Relaxed structures: Pnma Ca2SiO4(100) on F-43m CdSe(110)

3 cells of Ca2SiO4(100) on 4 of CdSe(110), with [01-1] along [1-10]; the film is strained by +4.6% and −1.6% in the plane and −1.4% along its normal. The learned potential PET-MAD placed the film on the substrate, for up to three pairs of terminations. DFT then relaxed up to 6 Å on each side of the interface, with the rest of the substrate held and the rest of the film rigid, and the same atoms of each slab alone.

The interface (48 Ca, 44 Cd, 96 O, 44 Se and 24 Si atoms), relaxed in r2SCAN+rVV10:
256
Lattice="8.6421 0 0 0 12.2218 0 0 0 57.6" pbc="T T F"
Se 2.166 1.693 6.874
Se 6.487 1.693 6.874
Se 2.166 7.804 6.874
Se 6.487 7.804 6.874
Cd 0.005 0.479 7.606
Cd 4.326 0.479 7.606
Cd 0.005 6.59 7.606
Cd 4.326 6.59 7.606
Cd 2.165 3.071 9.098
Cd 6.486 3.071 9.098
Cd 2.165 9.182 9.098
Cd 6.486 9.182 9.098
Se 0.004 4.598 9.268
Se 4.325 4.598 9.268
Se 0.004 10.708 9.268
Se 4.325 10.708 9.268
Se 2.165 1.574 11.335
Se 6.486 1.574 11.335
Se 2.165 7.685 11.335
Se 6.486 7.685 11.335
Cd 0.005 0.041 11.424
Cd 4.326 0.041 11.424
Cd 0.005 6.152 11.424
Cd 4.326 6.152 11.424
Cd 2.16 3.056 13.53
Cd 6.482 3.056 13.53
Se 0 4.583 13.53
Se 4.321 4.583 13.53
Cd 2.16 9.166 13.53
Cd 6.482 9.166 13.53
Se 0 10.694 13.53
Se 4.321 10.694 13.53
Cd 0 0 15.691
Cd 4.321 0 15.691
Se 2.16 1.528 15.691
Se 6.482 1.528 15.691
Cd 0 6.111 15.691
Cd 4.321 6.111 15.691
Se 2.16 7.639 15.691
Se 6.482 7.639 15.691
Cd 2.16 3.056 17.851
Cd 6.482 3.056 17.851
Se 0 4.583 17.851
Se 4.321 4.583 17.851
Cd 2.16 9.166 17.851
Cd 6.482 9.166 17.851
Se 0 10.694 17.851
Se 4.321 10.694 17.851
Cd 0 0 20.012
Cd 4.321 0 20.012
Se 2.16 1.528 20.012
Se 6.482 1.528 20.012
Cd 0 6.111 20.012
Cd 4.321 6.111 20.012
Se 2.16 7.639 20.012
Se 6.482 7.639 20.012
Cd 2.16 3.056 22.172
Cd 6.482 3.056 22.172
Se 0 4.583 22.172
Se 4.321 4.583 22.172
Cd 2.16 9.166 22.172
Cd 6.482 9.166 22.172
Se 0 10.694 22.172
Se 4.321 10.694 22.172
Se 6.471 1.367 24.22
Se 2.132 1.605 24.302
Se 2.109 7.592 24.299
Se 6.527 7.6 24.288
Cd 4.203 12.221 24.344
Cd 0 6.016 24.379
Cd 4.313 6.118 24.374
Cd 0.076 12.148 24.414
Cd 2.416 3.401 26.243
Cd 6.67 9.421 26.155
Cd 6.232 2.874 26.301
Se 4.229 10.444 26.301
Se 8.532 4.348 26.529
Cd 1.954 9.032 26.556
Se 4.556 4.808 26.666
Se 0.1 10.927 26.744
Se 2.502 1.496 28.081
Se 2.226 6.903 28.136
Cd 8.12 6.2 28.282
Se 6.082 1.496 28.615
Se 6.78 8.433 28.588
Cd 4.054 11.687 28.554
Cd 0.049 1.602 28.659
Cd 4.654 7.024 29.197
Ca 7.079 11.239 30.012
Ca 3.935 3.214 30.067
O 5.271 5.213 30.52
Ca 1.013 7.765 30.506
O 4.758 10.824 30.498
O 7.732 6.473 30.6
O 2.394 9.476 30.639
O 8.47 0.812 30.753
O 1.884 2.64 30.895
Si 3.891 9.599 31.25
Si 6.74 5.37 31.303
O 4.714 8.186 31.295
O 7.561 4.021 31.52
Si 1.105 1.41 31.623
O 4.69 2.285 31.925
O 1.891 6.338 31.933
O 7.667 10.347 31.914
O 2.013 0.189 32.138
Ca 6.954 2.043 32.285
Ca 1.086 4.193 32.349
Ca 6.891 8.194 32.291
Ca 4.176 0.087 32.434
Ca 4.105 6.175 32.44
Ca 1.348 10.354 32.55
O 6.34 6.049 32.766
O 3.665 10.108 32.798
O 0.448 2.092 32.974
O 0.517 8.21 33.19
O 6.295 0.004 33.329
Si 4.333 2.844 33.449
O 3.389 4.166 33.362
Si 1.455 6.898 33.435
Si 7.22 10.902 33.427
O 6.487 9.601 34.117
O 3.659 1.574 34.236
O 5.797 3.083 34.151
O 0.708 5.659 34.188
O 2.876 7.187 34.198
O 8.616 11.158 34.239
Ca 1.319 1.01 34.737
Ca 7.042 5.039 34.737
Ca 4.199 9.151 34.779
Ca 5.617 0.991 35.442
Ca 2.736 5.065 35.442
Ca 8.498 9.139 35.442
O 7.937 1.519 36.038
O 1.464 3.038 36.043
O 5.056 5.593 36.038
O 7.225 7.112 36.043
O 2.176 9.667 36.038
O 4.344 11.186 36.043
Si 0.015 2.791 36.789
Si 5.777 6.865 36.789
Si 2.896 10.939 36.789
O 1.952 0.038 36.864
O 7.713 4.112 36.864
O 4.833 8.186 36.864
O 4.957 1.904 37.405
O 2.076 5.978 37.405
O 7.838 10.052 37.405
Ca 8.444 0.038 37.853
Ca 2.683 2.077 37.851
Ca 5.563 4.112 37.853
Ca 8.444 6.151 37.851
Ca 2.683 8.186 37.853
Ca 5.564 10.225 37.851
O 0.407 2.244 38.302
O 6.168 6.318 38.302
O 3.287 10.392 38.302
O 6.293 0.039 38.844
O 3.412 4.112 38.844
O 0.531 8.187 38.844
Si 5.348 1.36 38.919
Si 2.467 5.434 38.919
Si 8.229 9.508 38.919
O 3.901 1.115 39.665
O 6.07 2.633 39.666
O 1.02 5.189 39.665
O 3.189 6.707 39.666
O 6.781 9.263 39.665
O 0.308 10.781 39.666
Ca 8.39 3.162 40.266
Ca 5.509 7.236 40.266
Ca 2.628 11.31 40.266
Ca 4.072 3.164 40.951
Ca 1.191 7.238 40.951
Ca 6.952 11.312 40.951
O 1.749 2.632 41.549
O 7.511 6.706 41.549
O 4.63 10.78 41.549
O 8.223 1.115 41.551
O 5.342 5.188 41.551
O 2.461 9.262 41.551
Si 1.028 1.359 42.298
Si 6.79 5.433 42.298
Si 3.909 9.507 42.298
O 1.971 0.037 42.374
O 7.732 4.111 42.374
O 4.852 8.185 42.374
O 4.726 2.244 42.914
O 1.845 6.318 42.914
O 7.607 10.392 42.914
Ca 4.123 0.038 43.362
Ca 7.003 2.074 43.366
Ca 1.242 4.112 43.362
Ca 4.122 6.148 43.366
Ca 7.004 8.186 43.362
Ca 1.242 10.222 43.366
O 0.637 1.905 43.811
O 6.399 5.979 43.811
O 3.518 10.053 43.811
O 6.272 0.037 44.352
Si 4.336 2.79 44.428
O 3.392 4.111 44.352
Si 1.455 6.864 44.428
O 0.511 8.185 44.352
Si 7.217 10.938 44.428
O 3.616 1.518 45.178
O 5.785 3.037 45.172
O 0.735 5.592 45.178
O 2.904 7.11 45.172
O 6.497 9.666 45.178
O 0.024 11.184 45.172
Ca 1.299 0.992 45.775
Ca 7.06 5.066 45.775
Ca 4.179 9.14 45.775
Ca 5.605 0.996 46.473
Ca 2.724 5.07 46.473
Ca 8.486 9.144 46.473
O 7.926 1.555 46.986
O 1.426 3.07 46.989
O 5.045 5.629 46.986
O 7.188 7.144 46.989
O 2.164 9.703 46.986
O 4.307 11.218 46.989
Si 0.008 2.801 47.749
Si 5.77 6.875 47.749
Si 2.889 10.948 47.749
O 1.961 0.042 47.969
O 7.722 4.116 47.969
O 4.841 8.189 47.969
O 4.875 2.027 48.324
O 1.994 6.101 48.324
O 7.755 10.175 48.324
Ca 8.326 0.066 48.786
Ca 2.694 2.199 48.788
Ca 5.445 4.14 48.786
Ca 8.456 6.273 48.788
Ca 2.564 8.214 48.786
Ca 5.575 10.347 48.788
O 0.427 2.206 49.261
O 6.189 6.28 49.261
O 3.308 10.354 49.261
O 6.215 0.137 49.534
O 3.334 4.211 49.534
O 0.453 8.285 49.534
Si 5.3 1.429 49.829
Si 2.419 5.503 49.829
Si 8.181 9.577 49.829
O 3.858 1.051 50.518
O 6.135 2.665 50.517
O 0.977 5.125 50.518
O 3.254 6.739 50.517
O 6.739 9.199 50.518
O 0.373 10.813 50.517
Ca 8.171 3.479 50.739
Ca 5.29 7.553 50.739
Ca 2.409 11.627 50.739

The strained slab of Pnma Ca2SiO4(100) alone (48 Ca, 96 O and 24 Si atoms), relaxed in r2SCAN+rVV10:
168
Lattice="8.6421 0 0 0 12.2218 0 0 0 33.6" pbc="T T F"
Ca 3.848 3.486 6.697
Ca 0.967 7.56 6.697
Ca 6.729 11.634 6.697
O 8.179 1.052 6.894
O 1.818 2.666 6.894
O 5.299 5.126 6.894
O 7.579 6.74 6.894
O 2.418 9.2 6.894
O 4.699 10.813 6.894
Si 0.982 1.429 7.585
Si 6.744 5.503 7.585
Si 3.863 9.577 7.585
O 1.897 0.136 7.874
O 7.658 4.21 7.875
O 4.777 8.284 7.875
O 4.758 2.199 8.142
O 1.877 6.273 8.142
O 7.639 10.347 8.142
Ca 4.004 0.066 8.619
Ca 7.021 2.199 8.617
Ca 1.124 4.14 8.619
Ca 4.14 6.273 8.618
Ca 6.885 8.213 8.619
Ca 1.259 10.347 8.617
O 0.556 2.03 9.087
O 6.318 6.104 9.088
O 3.437 10.178 9.088
O 6.287 0.038 9.415
O 3.406 4.112 9.415
O 0.525 8.186 9.415
Si 4.334 2.798 9.651
Si 1.454 6.872 9.651
Si 7.215 10.946 9.651
O 3.607 1.553 10.416
O 5.751 3.071 10.415
O 0.726 5.627 10.416
O 2.87 7.145 10.415
O 6.487 9.701 10.416
O 8.632 11.219 10.415
Ca 1.286 0.999 10.942
Ca 7.048 5.073 10.942
Ca 4.167 9.147 10.942
Ca 5.619 0.992 11.637
Ca 2.738 5.066 11.637
Ca 8.499 9.14 11.637
O 7.939 1.52 12.234
O 1.465 3.039 12.239
O 5.058 5.594 12.234
O 7.227 7.113 12.239
O 2.177 9.668 12.234
O 4.346 11.187 12.239
Si 0.017 2.792 12.985
Si 5.779 6.866 12.985
Si 2.898 10.94 12.985
O 1.954 0.039 13.059
O 7.715 4.113 13.059
O 4.834 8.187 13.059
O 4.959 1.905 13.601
O 2.078 5.979 13.601
O 7.839 10.053 13.601
Ca 8.446 0.039 14.048
Ca 2.685 2.078 14.047
Ca 5.565 4.113 14.048
Ca 8.446 6.152 14.047
Ca 2.684 8.187 14.048
Ca 5.565 10.226 14.047
O 0.408 2.245 14.497
O 6.17 6.319 14.497
O 3.289 10.393 14.497
O 6.294 0.04 15.039
O 3.414 4.114 15.039
O 0.533 8.188 15.039
Si 5.35 1.361 15.114
Si 2.469 5.435 15.114
Si 8.231 9.509 15.114
O 3.902 1.116 15.861
O 6.071 2.634 15.861
O 1.022 5.19 15.861
O 3.191 6.708 15.861
O 6.783 9.264 15.861
O 0.31 10.782 15.861
Ca 8.392 3.163 16.461
Ca 5.511 7.237 16.461
Ca 2.63 11.311 16.461
Ca 4.073 3.165 17.146
Ca 1.192 7.239 17.146
Ca 6.954 11.313 17.146
O 8.224 1.115 17.747
O 1.751 2.634 17.744
O 5.343 5.189 17.747
O 7.513 6.707 17.744
O 2.463 9.263 17.747
O 4.632 10.781 17.744
Si 1.03 1.36 18.493
Si 6.792 5.434 18.493
Si 3.911 9.508 18.493
O 1.973 0.038 18.57
O 7.734 4.112 18.57
O 4.854 8.186 18.57
O 4.728 2.245 19.11
O 1.847 6.319 19.11
O 7.609 10.393 19.11
Ca 4.125 0.039 19.558
Ca 7.005 2.075 19.561
Ca 1.244 4.113 19.558
Ca 4.124 6.149 19.561
Ca 7.005 8.187 19.558
Ca 1.243 10.223 19.561
O 0.639 1.906 20.006
O 6.4 5.98 20.006
O 3.52 10.053 20.006
O 6.274 0.038 20.547
O 3.393 4.112 20.547
O 0.513 8.186 20.547
Si 4.338 2.791 20.623
Si 1.457 6.865 20.623
Si 7.218 10.939 20.623
O 3.618 1.519 21.373
O 5.787 3.038 21.368
O 0.737 5.593 21.373
O 2.906 7.111 21.368
O 6.498 9.667 21.373
O 0.025 11.185 21.368
Ca 1.3 0.993 21.971
Ca 7.062 5.067 21.971
Ca 4.181 9.141 21.971
Ca 5.607 0.997 22.668
Ca 2.726 5.071 22.668
Ca 8.487 9.145 22.668
O 7.928 1.556 23.181
O 1.428 3.071 23.184
O 5.047 5.63 23.181
O 7.19 7.145 23.184
O 2.166 9.704 23.181
O 4.309 11.219 23.184
Si 0.01 2.802 23.945
Si 5.771 6.876 23.945
Si 2.891 10.95 23.945
O 1.962 0.043 24.165
O 7.724 4.117 24.165
O 4.843 8.19 24.165
O 4.876 2.028 24.519
O 1.996 6.102 24.519
O 7.757 10.176 24.519
Ca 8.328 0.067 24.981
Ca 2.696 2.2 24.983
Ca 5.447 4.141 24.981
Ca 8.457 6.274 24.983
Ca 2.566 8.215 24.981
Ca 5.577 10.348 24.983
O 0.429 2.207 25.457
O 6.19 6.281 25.457
O 3.309 10.354 25.457
O 6.216 0.138 25.73
O 3.336 4.212 25.73
O 0.455 8.286 25.73
Si 5.302 1.43 26.025
Si 2.421 5.504 26.025
Si 8.182 9.578 26.025
O 3.86 1.052 26.713
O 6.136 2.666 26.713
O 0.979 5.126 26.713
O 3.256 6.74 26.713
O 6.74 9.2 26.713
O 0.375 10.814 26.713
Ca 8.172 3.481 26.934
Ca 5.292 7.554 26.934
Ca 2.411 11.628 26.934
